Relaxed structures: Mn3Zn on amorphous HfO2

The learned potential PET-MAD made the oxide and the electrode by melting and quenching. DFT then relaxed the atoms toward forces of 0.1 eV/Å.

A periodic stack of oxide and electrode (Hf42Mn71O84Zn24), relaxed in r2SCAN:
221
Lattice="10.5 0 0 0 10.5 0 0 0 25.812" pbc="T T T"
O 8.95 3.382 0.101
Hf 3.965 5.963 0.064
Hf 5.514 0.43 0.338
O 6.995 9.489 0.867
O 1.344 2.49 1.023
Hf 6.95 7.334 0.961
O 0.239 8.002 1.138
O 5.602 5.959 1.492
O 9.093 1.059 1.577
O 3.43 4.593 1.613
O 0.665 4.965 1.557
O 3.221 7.16 1.671
O 1.887 10.25 1.714
O 4.6 9.82 1.813
Hf 10.346 9.897 1.976
O 6.062 1.422 2.125
O 8.557 6.716 2.219
Hf -0.001 6.528 2.537
Hf 1.971 3.595 2.577
Hf 3.126 8.938 2.769
O 6.529 7.951 2.917
Hf 4.331 5.79 3.04
Hf 6.788 9.948 2.983
O 8.839 9.166 3.109
Hf 9.147 2.153 3.337
O 2.953 2.043 3.533
O 1.176 7.96 3.535
O 0.105 0.601 3.654
Hf 4.96 2.022 3.684
O 0.318 3.375 3.743
O 5.306 4.082 3.704
O 8.043 3.674 4.137
O 2.625 4.976 4.1
O 4.17 7.57 4.099
O 7.88 0.89 4.183
O 5.254 0.111 4.298
Hf 8.112 7.46 4.261
O 9.676 5.961 4.384
O 2.484 9.898 4.6
Hf 1.484 1.255 5.083
O 7.239 9.182 5.125
O 6.58 6.394 5.182
O 9.915 2.042 5.543
Hf 9.659 4.176 5.488
Hf 6.425 4.253 5.456
O 9.72 8.363 5.497
Hf 1.283 8.461 5.496
Hf 9.141 10.37 5.549
O 5.76 2.28 5.6
Hf 4.75 7.296 6
Hf 2.635 4.742 6.102
Hf 6.141 0.207 6.184
O 2.502 2.693 6.187
O 4.635 5.183 6.236
O 2.648 7.05 6.169
O 0.666 10.318 6.274
O 0.689 4.861 6.572
O 8.042 4.304 6.672
O 5.024 9.114 6.795
O 7.929 0.333 6.992
Zn 3.052 2.47 8.312
Zn 0.92 4.721 8.537
Zn 7.442 4.17 8.598
Zn 7.691 7.24 8.6
Mn 4.841 9.055 8.749
Zn 4.244 6.266 8.842
Zn 0.437 7.707 8.832
Zn 5.456 1.601 9.105
Zn 9.568 2.944 9.313
Zn 2.593 0.063 9.384
Zn 7.153 10.351 9.639
Mn 5.08 3.96 9.894
Mn 9.48 5.995 9.909
Mn 2.907 4.254 10.015
Mn 3.312 8.308 10.132
Zn 9.615 0.601 10.173
Mn 6.496 5.805 10.162
Mn 1.932 6.401 10.212
Mn 5.788 7.914 10.209
Zn 8.957 8.614 10.206
Mn 1.341 2.194 10.268
Mn 7.406 2.552 10.586
Mn 3.558 1.886 10.83
Mn 4.819 10.248 10.848
Mn 0.414 4.295 10.857
Zn 0.974 9.131 10.917
Mn 8.406 4.522 11.052
Mn 4.155 6.051 11.26
Mn 0.12 6.759 11.715
Mn 5.816 2.136 11.929
Mn 9.853 2.522 11.915
Mn 8.192 6.783 11.871
Mn 6.067 4.566 11.965
Mn 3.998 3.634 12.124
Mn 1.988 4.952 12.128
Zn 6.946 9.015 12.088
Mn 2.824 10.355 12.075
Zn 8.018 0.729 12.285
Mn 2.449 7.434 12.291
Mn 4.431 8.379 12.32
Mn 1.896 2.331 12.392
Mn 0.365 0.551 12.526
Mn 6.028 6.786 12.539
Zn 9.367 9.015 12.63
Mn 7.883 3.136 12.941
Mn 9.843 4.922 12.891
Mn 5.389 0.154 12.97
Mn 3.901 5.733 13.502
Mn 7.704 5.331 13.613
Mn 1.186 8.709 13.63
Mn 3.878 1.69 13.762
Mn 0.707 3.479 13.945
Mn 1.288 6.083 13.943
Mn 9.671 7.056 14.038
Mn 5.545 3.76 14.094
Mn 3.438 9.76 14.112
Mn 9.479 1.632 14.211
Mn 2.927 3.793 14.2
Mn 1.486 0.825 14.265
Mn 7.559 7.75 14.344
Mn 6.733 1.721 14.386
Mn 5.493 8.542 14.447
Mn 7.677 10.041 14.61
Mn 5.758 6.107 14.753
Mn 3.26 7.39 14.769
Mn 9.936 9.86 14.932
Mn 8.045 3.503 15.073
Mn 9.784 5.076 15.308
Mn 5.396 0.279 15.361
Mn 0.71 7.448 15.675
Mn 1.929 9.352 15.75
Mn 4.618 2.742 15.885
Mn 10.404 3.078 15.935
Mn 1.707 5.276 15.886
Mn 3.226 0.848 16.039
Mn 3.886 4.927 16.032
Mn 7.928 6.127 15.957
Mn 8.614 1.413 16.228
Mn 8.944 8.127 16.24
Mn 4.194 9.047 16.432
Mn 5.44 6.918 16.607
Zn 2.225 2.982 16.69
Zn 6.236 4.495 16.732
Mn 6.666 9.235 16.749
Zn 0.611 0.833 16.763
Mn 6.612 1.969 16.933
Zn 2.822 7.116 17.217
Mn 8.545 10.141 17.343
Zn 8.52 3.796 17.441
Mn 4.831 0.559 17.461
Zn 10.208 6.114 17.497
Zn 0.288 8.938 17.579
Mn 7.371 7.371 17.775
Zn 2.58 9.976 18.147
Mn 5.133 8.642 18.327
O 5.714 1.823 18.738
Hf 4.424 3.424 18.678
O 8.56 10.452 19.229
O 0.261 5.539 19.36
O 3.125 4.903 19.503
Hf 1.383 3.842 19.6
O 5.046 7.139 19.734
O 7.752 7.107 19.66
Hf 10.4 0.344 19.833
O 3.051 2.359 19.838
Hf 6.774 0.562 19.884
O 0.003 2.353 19.983
O 5.542 9.508 19.998
O 1.901 10.263 20.212
O 5.564 4.332 20.344
Hf 9.446 6.464 20.541
O 10.217 8.675 20.677
Hf 4.169 5.863 20.941
Hf 6.462 8.023 21.003
O 7.707 2.019 21.128
O 8.834 4.51 21.122
Hf 3.435 0.875 21.272
Hf 1.658 8.576 21.445
O 5.371 1.07 21.466
O 2.437 6.755 21.496
Hf 6.972 3.8 21.614
O 1.18 3.934 21.603
O 7.381 9.851 21.715
O 10.023 0.657 21.833
Hf 9.919 2.785 22.046
O 8.202 7.403 22.183
O 3.36 9.457 22.167
O 0.067 6.536 22.257
O 5.161 7.333 22.377
O 3.641 4.694 22.609
Hf 9.235 9.251 22.647
O 2.939 1.794 22.887
Hf 1.653 5.42 23.047
Hf 6.79 0.961 23.085
O 0.796 9.063 23.12
O 5.856 2.897 23.201
O 7.352 5.006 23.202
O 8.364 2.521 23.459
O 10.229 4.319 23.564
Hf 9.023 6.2 23.772
Hf 4.213 8.55 23.862
Hf 3.925 3.175 23.969
O 8.381 10.493 23.979
O 5.461 10.191 24.148
O 2.766 6.998 24.343
O 9.38 8.098 24.381
O 0.437 1.995 24.573
O 2.361 4.29 24.773
Hf 7.132 3.903 24.872
O 0.428 6.128 24.879
Hf 0.885 8.178 25.033
O 2.655 9.495 24.992
O 5.157 4.394 25.196
Hf 9.104 1.329 25.314
O 6.893 1.722 25.298
O 5.243 7.514 25.325
O 3.841 1.612 25.543
Hf 0.394 3.963 25.542
O 7.837 5.887 25.467
Hf 1.927 0.81 25.684
O 0.054 10.243 25.709

A periodic stack of oxide and electrode (Hf42Mn71O84Zn24), relaxed in r2SCAN:
221
Lattice="10.5 0 0 0 10.5 0 0 0 25.4926" pbc="T T T"
O 6.357 8.688 0.09
O 0.632 0.669 0.16
Hf 5.059 2.8 0.309
O 8.971 7.808 0.393
Hf 7.461 10.355 0.38
O 6.914 1.755 0.695
O 4.172 1.037 0.795
O 0.721 5.512 0.902
Hf 2.123 7.178 1.022
O 3.478 8.819 1.058
O 3.382 3.341 1.472
O 3.958 6.481 1.681
O 9.049 10.184 1.697
Hf 5.226 8.201 1.781
O 6.685 6.647 1.873
O 9.394 2.787 2.001
O 2.058 0.32 2.089
Hf 0.118 1.039 2.092
O 5.711 3.577 2.107
O 0.859 8.188 2.17
O 6.422 9.868 2.216
Hf 9.456 8.151 2.413
Hf 0.078 4.493 2.577
Hf 7.456 2.6 2.661
Hf 3.942 4.806 2.734
O 9.216 6.083 2.749
Hf 3.354 1.654 2.775
O 1.243 2.663 3.034
O 1.937 5.489 3.142
O 7.766 4.126 3.806
Hf 7.274 6.019 3.806
O 5.127 8.29 3.877
O 10.36 0.24 3.957
O 4.922 0.93 4.038
O 7.741 1.19 4.045
O 7.888 8.148 3.982
O 3.567 3.385 4.189
O 5.245 5.442 4.227
Hf 6.565 9.938 4.274
O 10.362 7.965 4.443
O 2.43 0.935 4.617
O 0.085 4.48 4.623
O 2.409 7.798 4.826
Hf 1.25 9.615 5.005
Hf 1.594 3.022 5.134
Hf 1.069 6.24 5.084
Hf 9.207 0.956 5.663
Hf 4.191 8.115 5.683
O 7.966 6.173 5.774
Hf 4.004 0.813 5.927
Hf 4.3 4.551 5.913
Hf 8.997 8.057 5.948
O 7.95 9.831 5.878
O 2.256 4.925 5.999
O 5.378 9.754 5.986
O 0.441 1.874 6.134
O 2.871 9.684 6.395
O 10.391 9.697 6.387
O 3.249 2.618 6.535
O 8.424 2.59 6.457
O 5.981 3.831 6.627
O 4.566 6.442 6.634
O 0.091 6.89 6.735
Hf 7.877 4.36 6.955
Zn 2.454 2.267 8.442
Zn 1.164 7.189 8.52
Zn 5.661 3.428 8.57
Zn 2.614 9.409 8.681
Zn 4.655 5.978 8.854
Zn 10.082 4.002 8.99
Zn 2.364 4.851 8.961
Zn 4.713 0.911 9.069
Zn 9.272 6.371 9.056
Zn 5.31 8.495 9.084
Zn 7.774 1.014 9.212
Zn 0.011 1.417 9.273
Zn 8.031 8.893 9.301
Zn 0.195 9.416 9.588
Mn 7.717 4.524 9.799
Mn 7.006 6.735 9.975
Mn 3.009 7.325 10.197
Mn 3.879 3.055 10.291
Mn 2.326 0.791 10.458
Mn 6.358 2.436 10.618
Mn 1.24 3.275 10.646
Mn 0.919 5.833 10.705
Mn 6.237 10.112 10.711
Mn 8.943 2.555 10.85
Mn 5.724 4.747 10.793
Mn 3.871 9.545 10.838
Mn 5.073 7.055 11.159
Mn 9.306 7.689 11.155
Mn 9.018 10.394 11.19
Mn 9.485 4.907 11.325
Mn 3.377 4.976 11.255
Mn 4.592 1.224 11.567
Mn 0.512 0.945 11.686
Zn 1.348 8.762 11.678
Mn 7.204 8.727 11.875
Mn 7.44 6.145 12.04
Mn 7.251 1.099 12.097
Mn 2.658 2.556 12.247
Mn 7.269 3.803 12.445
Mn 4.996 3.258 12.471
Mn 2.397 6.409 12.504
Mn 3.76 8.102 12.619
Mn 0.973 4.194 12.706
Mn 0.034 6.733 12.688
Mn 9.486 2.824 12.82
Zn 2.751 0.059 12.882
Mn 9.541 9.236 12.949
Mn 5.14 5.666 12.961
Zn 5.259 10.049 13.2
Mn 0.914 1.722 13.742
Mn 3.311 4.502 13.696
Mn 9.298 5.085 13.719
Mn 8.429 7.436 13.674
Mn 5.904 7.624 13.791
Mn 9.015 0.889 13.904
Mn 6.438 1.665 14.065
Mn 1.574 7.959 14.092
Mn 0.704 10.079 14.132
Mn 3.987 1.901 14.194
Mn 7.419 9.641 14.226
Mn 7.15 5.501 14.349
Mn 1.303 5.575 14.563
Mn 5.472 3.819 14.699
Mn 3.548 6.704 14.69
Mn 7.956 3.184 14.8
Mn 2.032 3.188 14.916
Mn 10.164 7.14 15.024
Zn 3.496 9.222 14.991
Mn 10.301 3.585 15.121
Mn 9.18 9.278 15.549
Mn 5.418 6.032 15.725
Mn 7.619 7.409 15.716
Mn 10.179 1.161 15.773
Zn 5.265 0.263 15.884
Zn 2.231 0.788 15.973
Mn 7.803 0.808 16.043
Mn 0.96 9.015 16.073
Mn 3.927 2.659 16.239
Mn 3.301 4.89 16.176
Mn 8.818 5.313 16.227
Mn 5.452 8.275 16.308
Mn 1.957 7.079 16.473
Mn 6.903 4.431 16.597
Mn 0.451 5.322 16.745
Mn 6.188 2.481 16.761
Mn 9.102 2.648 16.787
Mn 7.214 9.383 17.027
Mn 1.541 3.224 17.097
Mn 4.032 6.948 17.406
Zn 9.663 7.491 17.388
Zn 3.045 9.249 17.479
Mn 4.882 4.491 17.649
Zn 10.175 10.116 17.774
Zn 6.739 6.636 17.879
Mn 1.969 5.052 18.067
Hf 3.415 1.579 18.716
O 9.074 2.41 18.651
O 1.519 2.208 18.84
O 5.442 2.168 18.759
O 7.17 9.755 18.891
Hf 8.44 4.505 19.046
Hf 7.356 1.325 19.095
O 3.801 10.184 19.17
O 4.446 7.468 19.385
O 4.789 4.722 19.525
O 7.402 6.167 19.72
Hf 5.462 9.211 19.741
O 0.244 10.356 19.664
O 1.979 5.246 19.912
Hf 10.464 1.937 20.1
O 7.263 3.313 20.136
O 10.132 4.061 20.158
O 9.768 7.07 20.374
Hf 3.656 6.102 20.565
Hf 5.342 3.168 20.738
O 6.083 0.689 20.781
O 8.685 1.048 20.794
O 3.542 2.127 20.848
Hf 0.168 8.827 20.91
Hf 0.398 5.59 21.221
O 1.786 7.468 21.234
Hf 7.845 6.956 21.519
O 6.158 8.371 21.525
O 0.801 1.994 21.944
O 4.004 4.4 21.873
O 8.928 8.785 21.954
O 8.945 5.255 22.111
Hf 7.362 0.972 22.363
O 6.408 5.462 22.413
O 4.024 6.973 22.48
O 6.278 2.686 22.585
Hf 2.631 2.803 22.584
O 1.448 4.547 22.649
O 0.746 9.447 22.763
O 8.729 2.308 23.245
Hf 7.75 4.099 23.282
O 0.208 6.831 23.261
Hf 2.238 7.842 23.271
Hf 4.683 5.267 23.628
Hf 5.555 8.531 23.551
O 7.728 7.54 23.657
Hf 0.078 1.399 23.833
O 6.419 10.382 23.781
O 2.318 1.226 23.856
O 3.666 9.225 23.869
Hf 9.643 8.516 23.953
O 3.879 3.451 24.233
O 8.991 10.422 24.322
Hf 0.45 5.091 24.466
O 0.393 3.154 24.633
O 2.497 6.226 24.589
O 5.393 6.805 24.708
O 8.815 5.131 24.787
O 6.288 4.42 24.856
O 1.329 8.549 25.06
Hf 7.356 6.496 25.412
Hf 2.568 10.399 25.469

A periodic stack of oxide and electrode (Hf42Mn71O84Zn24), relaxed in r2SCAN:
221
Lattice="10.5 0 0 0 10.5 0 0 0 25.7417" pbc="T T T"
Hf 2.569 10.103 0.063
O 0.949 0.847 0.212
Hf 1.004 4.61 0.465
O 7.585 3.089 0.552
Hf 5.947 9.613 0.603
O 7.308 5.702 1.049
O 9.888 6.175 0.995
O 4.543 2.836 1.211
O 10.168 3.225 1.177
O 1.929 6.299 1.335
O 7.41 8.202 1.307
O 4.478 6.217 1.415
O 4.096 0.155 1.474
Hf 10.187 1.115 1.699
Hf 6.373 1.941 1.686
O 9.802 9.477 1.692
O 1.959 9.437 1.933
O 7.22 0.126 1.969
O 2.339 3.961 2.025
Hf 8.558 4.366 1.964
Hf 0.664 7.892 1.978
O 5.183 8.605 2.264
Hf 6.194 6.79 2.415
O 1.322 1.449 2.704
Hf 3.333 2.397 2.978
O 8.026 2.59 2.991
Hf 3.163 5.632 3.037
Hf 3.589 9.366 3.186
Hf 8.294 9.443 3.214
O 5.322 1.694 3.459
O 9.825 4.952 3.476
O 7.126 5.145 3.451
O 2.375 7.604 3.482
O 9.663 0.521 3.716
O 10.089 7.711 3.713
O 7.464 7.744 3.883
O 4.221 3.986 4.011
O 4.873 6.503 4.049
O 3.213 0.621 4.169
O 7.298 0.166 4.694
Hf 1.061 0.869 4.663
O 1.944 2.846 4.691
O 1.931 5.422 4.705
Hf 8.653 6.247 4.704
Hf 8.344 1.936 4.911
O 4.755 9.211 4.979
Hf 6.14 4.451 5.136
O 1.264 9.474 5.159
Hf 5.235 0.77 5.277
Hf 0.24 4.172 5.315
Hf 1.297 7.47 5.309
O 8.535 4.108 5.45
O 10.228 2.131 5.606
O 6.534 2.518 5.716
O 10.247 6.218 5.924
O 6.92 6.193 5.98
Hf 4.981 7.39 5.962
Hf 3.167 3.782 6.138
O 4.054 2.036 6.283
O 4.658 5.156 6.317
O 3.022 7.413 6.364
O 1.346 4.096 6.988
Zn 7.241 9.211 7.62
Zn 6.981 2.899 7.949
Zn 6.794 5.668 8.026
Zn 9.642 9.095 8.337
Zn 8.605 0.878 8.354
Zn 2.841 7.486 8.383
Zn 0.737 0.813 8.615
Mn 1.687 4.286 8.846
Zn 5.29 8.462 8.813
Zn 6.049 0.702 8.982
Zn 4.286 3.781 9.001
Zn 0.306 6.753 9.018
Zn 3.295 0.379 9.436
Mn 8.735 4.658 9.715
Mn 1.281 9.135 9.848
Mn 7.592 7.141 9.87
Mn 6.55 4.215 9.965
Mn 4.992 6.144 10.012
Mn 2.827 5.637 10.149
Mn 7.892 2.325 10.248
Mn 10.073 2.583 10.214
Mn 7.62 9.323 10.273
Mn 2.404 2.859 10.376
Mn 9.702 0.2 10.618
Mn 0.494 4.752 10.577
Mn 3.208 8.29 10.658
Mn 9.781 8.397 10.703
Mn 4.893 2.076 10.929
Mn 5.153 10.005 10.931
Mn 1.301 1.075 10.987
Mn 9.364 6.194 11.145
Mn 5.715 7.793 11.193
Mn 1.366 6.951 11.4
Mn 7.141 0.803 11.473
Mn 4.605 4.285 11.558
Mn 6.847 5.582 11.647
Mn 8.901 4.017 11.94
Mn 3.164 0.221 11.965
Mn 1.116 9.3 12.056
Mn 0.628 3.033 12.223
Mn 2.189 4.743 12.17
Mn 7.852 7.76 12.164
Mn 6.751 3.014 12.284
Mn 3.952 6.593 12.3
Mn 9.049 1.845 12.542
Mn 3.106 2.523 12.579
Mn 8.986 9.879 12.552
Mn 6.527 9.464 12.749
Mn 4.154 8.771 12.84
Mn 5.15 0.93 12.917
Mn 10.095 7.589 12.959
Mn 0.994 0.933 13.259
Mn 0.158 5.169 13.402
Mn 8.439 5.925 13.533
Mn 6.005 5.049 13.626
Mn 1.852 6.997 13.605
Mn 6.073 7.361 13.755
Mn 5.133 2.973 13.938
Mn 3.556 4.81 13.853
Mn 7.333 0.902 13.962
Mn 2.527 9.623 14.084
Mn 7.979 3.75 14.162
Mn 0.256 9.269 14.233
Mn 1.875 3.17 14.341
Mn 10.155 2.634 14.496
Mn 8.114 8.366 14.509
Mn 9.455 0.518 14.604
Mn 3.402 1.157 14.55
Mn 5.495 9.671 14.816
Mn 3.768 7.582 14.857
Mn 10.053 7.081 15.125
Mn 2.053 5.584 15.486
Mn 4.795 5.749 15.538
Mn 7.299 6.053 15.507
Mn 1.388 0.725 15.576
Mn 5.49 1.333 15.628
Mn 6.293 3.852 15.745
Mn 3.686 3.413 15.785
Zn 9.719 4.735 15.849
Mn 1.614 8.156 15.756
Zn 8.111 2.153 16.11
Mn 5.9 7.856 16.09
Mn 3.602 9.558 16.064
Zn 7.54 10.143 16.261
Zn 9.963 9.391 16.512
Zn 1.189 3.152 16.687
Zn 8.223 7.656 17.065
Zn 3.381 1.32 17.165
Zn 0.561 6.509 17.341
Zn 3.446 7.078 17.285
Mn 4.192 4.451 17.513
Mn 6.049 5.481 17.484
Zn 5.443 10.058 17.632
Zn 1.707 9.872 17.702
Zn 6.038 2.588 17.81
O 3.723 3.952 19.301
O 0.507 6.493 19.316
O 3.33 7.65 19.273
O 6.145 6.069 19.407
O 0.647 2.742 19.524
O 0.635 9.882 19.483
O 8.612 8.174 19.83
O 5.702 9.741 19.927
O 6.207 2.563 20.006
Hf 4.025 5.913 19.992
Hf 0.606 4.622 20.136
Hf 7.129 4.479 20.335
Hf 6.777 7.87 20.297
Hf 0.114 1.07 20.428
O 8.67 1.075 20.395
Hf 0.012 8.111 20.433
O 9.101 4.714 20.502
Hf 3.527 9.198 20.505
O 3.021 0.909 20.663
Hf 4.228 2.778 20.867
Hf 6.761 0.745 20.988
O 2.388 5.317 21.102
O 5.154 4.625 21.446
O 4.823 7.553 21.352
O 1.846 8.597 21.476
O 7.255 6.237 21.676
O 5.152 1.436 22.039
O 0.47 4.041 22.095
O 10.372 6.775 22.104
O 6.966 9.074 22.071
O 9.926 9.41 22.167
O 0.847 1.408 22.32
O 7.547 3.778 22.42
O 4.014 9.671 22.513
Hf 2.914 0.855 22.727
O 3.212 3.077 22.719
Hf 9.316 5.036 22.76
O 7.576 0.934 22.855
Hf 2.019 4.873 23.107
Hf 6.197 5.197 23.174
Hf 5.322 8.408 23.227
Hf 0.941 8.185 23.419
O 2.532 6.858 23.509
Hf 8.471 9.687 23.488
O 1.687 10.097 23.838
O 9.337 3.19 24.04
O 5.097 6.581 24.112
Hf 0.21 1.754 24.203
O 7.947 5.809 24.165
Hf 7.485 2.341 24.316
O 5.689 3.546 24.288
O 0.4 5.4 24.331
O 9.612 8.26 24.519
O 6.899 8.785 24.619
O 3.531 1.129 24.677
O 9.046 0.726 24.849
O 1.605 3.1 24.826
Hf 3.919 3.023 25.074
O 3.076 4.904 25.052
O 4.295 8.811 25.188
O 6.242 1.005 25.537
Hf 3.363 6.882 25.479
O 1.69 8.198 25.511
Hf 8.407 7.064 25.662

A periodic stack of oxide and electrode (Hf42Mn71O84Zn24), relaxed in r2SCAN:
221
Lattice="10.5 0 0 0 10.5 0 0 0 25.5088" pbc="T T T"
Hf 3.689 1.773 0.044
O 5.318 0.313 0.12
Hf 3.382 6.945 0.065
O 10.206 10.398 0.06
O 1.716 1.327 0.498
Hf 7.707 7.113 0.523
O 7.828 10.24 0.796
O 4.509 5.505 0.924
O 9.399 5.787 0.863
O 3.38 8.834 0.894
O 9.386 2.652 0.973
O 1.683 6.213 1.168
O 5.309 2.764 1.28
Hf 7.397 1.642 1.382
O 7.001 5.193 1.477
O 5.905 7.744 1.55
Hf 5.104 9.631 1.727
Hf 9.603 9.573 1.944
O 3.564 0.865 2.086
O 1.181 9.649 2.063
Hf 8.966 4.361 2.159
O 8.411 7.933 2.33
O 2.886 3.637 2.555
O 6.089 0.687 2.843
Hf 5.523 5.925 2.768
O 8.981 0.648 2.901
O 7.698 2.954 2.938
Hf 4.364 2.586 3.115
Hf 1.941 5.427 3.1
O 0.16 4.095 3.271
O 3.657 6.474 3.423
O 4.338 9.398 3.608
Hf 2.361 10.451 3.567
O 8.121 5.473 3.815
O 5.496 4.161 3.903
O 9.912 8.964 4.039
O 0.902 6.621 4.278
O 6.013 7.206 4.332
Hf 8.01 7.567 4.267
O 0.893 1.125 4.384
O 3.774 1.314 4.691
Hf 7.266 3.572 4.832
Hf 5.682 0.098 4.892
Hf 9.268 0.266 4.906
Hf 0.579 3.076 4.939
O 7.519 9.675 4.88
O 2.268 8.959 4.987
O 2.221 4.252 5.084
Hf 4.078 7.836 5.119
O 9.109 2.335 5.436
O 6.361 1.913 5.556
Hf 0.519 8.071 5.592
O 9.009 7.307 5.957
O 4.995 9.241 6.13
O 7.518 4.831 6.362
O 3.382 6.549 6.445
O 10.271 9.863 6.435
O 0.043 4.32 6.492
Zn 3.332 1.914 6.688
Hf 2.067 5.17 6.947
Hf 9.191 5.687 7.124
O 0.711 6.726 7.184
Zn 6.083 2.028 7.73
Zn 9.067 2.367 7.692
Zn 6.522 4.744 8.098
Zn 10.208 10.396 8.318
Zn 1.75 2.498 8.565
Zn 4.23 3.559 8.706
Zn 3.973 0.742 8.892
Zn 7.738 0.544 9.083
Zn 4.131 6.028 9.081
Zn 8.407 8.224 9.176
Zn 10.352 4.054 9.325
Zn 0.468 6.458 9.268
Zn 5.888 9.426 9.504
Mn 8.004 3.339 9.747
Mn 8.368 5.754 9.703
Mn 9.856 1.733 9.97
Zn 3.531 8.438 9.971
Zn 0.942 8.727 9.977
Zn 1.689 0.467 10.086
Mn 2.291 4.656 10.071
Mn 6.304 6.984 10.193
Zn 5.792 1.934 10.298
Mn 6.079 4.827 10.463
Mn 3.286 2.336 10.82
Mn 9.368 9.96 10.8
Mn 1.239 2.857 11.155
Mn 1.957 6.912 11.311
Mn 8.051 1.523 11.44
Mn 0.172 5.295 11.438
Mn 9.854 7.458 11.433
Mn 4.252 10.429 11.35
Mn 4.389 3.98 11.617
Mn 4.038 6.393 11.581
Mn 7.798 7.992 11.626
Mn 8.293 5.256 11.743
Mn 5.362 8.341 11.807
Mn 9.39 3.288 11.904
Mn 6.758 10.3 11.888
Mn 6.905 3.369 12.033
Mn 10.479 1.008 12.054
Mn 2.327 0.898 12.501
Mn 2.114 4.861 12.508
Mn 0.74 9.353 12.524
Mn 4.842 1.581 12.627
Mn 6.299 5.996 12.594
Mn 3.007 9.033 12.637
Mn 8.713 10.227 13.137
Mn 0.46 6.907 13.242
Mn 0.855 2.836 13.452
Mn 3.201 2.892 13.546
Mn 10.102 4.767 13.602
Mn 8.492 6.553 13.64
Mn 6.962 1.4 13.67
Mn 4.151 5.222 13.713
Mn 6.982 8.422 13.666
Mn 2.592 6.963 13.764
Mn 4.752 7.512 13.808
Mn 5.187 10.007 13.824
Mn 9.209 1.95 13.882
Mn 5.635 3.652 13.867
Mn 7.88 3.919 14.094
Mn 9.438 8.533 14.098
Mn 0.513 0.449 14.291
Mn 3.093 0.552 14.433
Mn 1.797 4.806 14.709
Mn 6.402 5.929 14.795
Mn 1.18 8.697 14.812
Mn 5.219 1.746 15.142
Mn 3.429 8.758 15.214
Mn 7.083 10.355 15.391
Mn 1.681 2.302 15.519
Mn 10.376 6.321 15.471
Mn 9.981 3.537 15.616
Mn 3.743 3.7 15.587
Mn 5.85 8.15 15.723
Mn 8.147 7.775 15.784
Mn 7.983 1.902 15.861
Mn 8.475 5.452 15.884
Mn 4.3 5.922 15.891
Mn 9.548 0.137 15.979
Mn 6.18 3.855 16.143
Mn 4.788 10.22 16.187
Zn 2.086 6.851 16.335
Mn 10.338 8.342 16.511
Zn 1.765 10.432 16.459
Mn 3.46 1.741 16.786
Mn 10.451 1.856 17.041
Zn 1.683 4.336 17.09
Mn 8.076 3.694 17.188
Zn 6.45 6.138 17.345
Mn 5.804 1.868 17.391
Zn 4.109 7.979 17.434
Zn 6.826 9.256 17.649
Mn 4.422 3.429 17.723
O 0.333 8.412 18.344
Hf 0.464 10.299 18.904
O 1.708 5.051 18.982
Hf 8.299 1.583 19.079
O 0.093 2.001 19.074
O 8.045 3.588 19.082
O 6.32 1.268 19.169
Hf 0.244 6.536 19.191
O 3.869 7.775 19.347
O 3.768 3.699 19.54
O 6.059 5.67 19.527
Hf 4.112 5.788 19.62
O 6.52 9.058 19.582
O 8.768 7.028 19.689
O 9.167 10.201 19.841
O 3.62 0.288 19.888
Hf 1.461 3.373 20.208
Hf 4.736 1.999 20.268
O 10.026 4.917 20.369
Hf 7.907 5.178 20.358
Hf 4.647 9.209 20.498
O 1.201 7.291 20.659
O 1.112 0.119 20.79
Hf 7.918 8.475 20.869
O 8.202 1.61 21.212
O 2.925 2.389 21.519
O 5.785 2.985 21.635
O 3.897 6.155 21.579
O 0.248 2.661 21.742
Hf 9.94 0.727 21.837
O 1.77 4.711 21.788
O 7.463 6.663 21.766
O 4.758 0.418 22.033
O 5.985 8.643 22.03
O 3.076 8.876 21.956
Hf 2.615 0.386 22.162
O 8.226 4.151 22.205
Hf 2.132 7.048 22.374
O 9.005 9.403 22.39
Hf 10.209 4.529 22.464
Hf 7.232 2.363 22.886
O 0.12 6.451 23.009
Hf 3.349 4.018 23.082
Hf 6.037 6.81 23.189
O 0.973 0.407 23.391
O 6.953 0.419 23.548
O 5.016 5.134 23.649
O 9.203 1.463 23.685
Hf 5.277 9.836 23.721
O 2.513 5.724 24.083
O 4.498 7.844 24.115
O 3.325 0.13 24.226
O 4.744 2.824 24.197
O 2.258 2.919 24.316
O 10.475 4.225 24.443
O 6.975 8.418 24.449
Hf 8.563 9.832 24.364
O 1.653 8 24.518
O 7.162 5.83 24.561
Hf 0.216 2.193 24.952
O 7.243 2.817 25.014
Hf 0.331 6.323 25.042
Hf 5.898 4.294 25.324
O 9.427 8.012 25.274
Hf 1.699 9.845 25.453
